Relaxed crystal structures

Sr(OH)F (P3m1), relaxed in r2SCAN+rVV10:
{"group": "P3m1", "cell": {"a": 3.841, "c": 4.815}, "sites": [["Sr", "1a", 0, 0, 0], ["O", "1b", "1/3", "2/3", 0.2278], ["H", "1b", "1/3", "2/3", 0.4274], ["F", "1c", "2/3", "1/3", 0.7739]]}
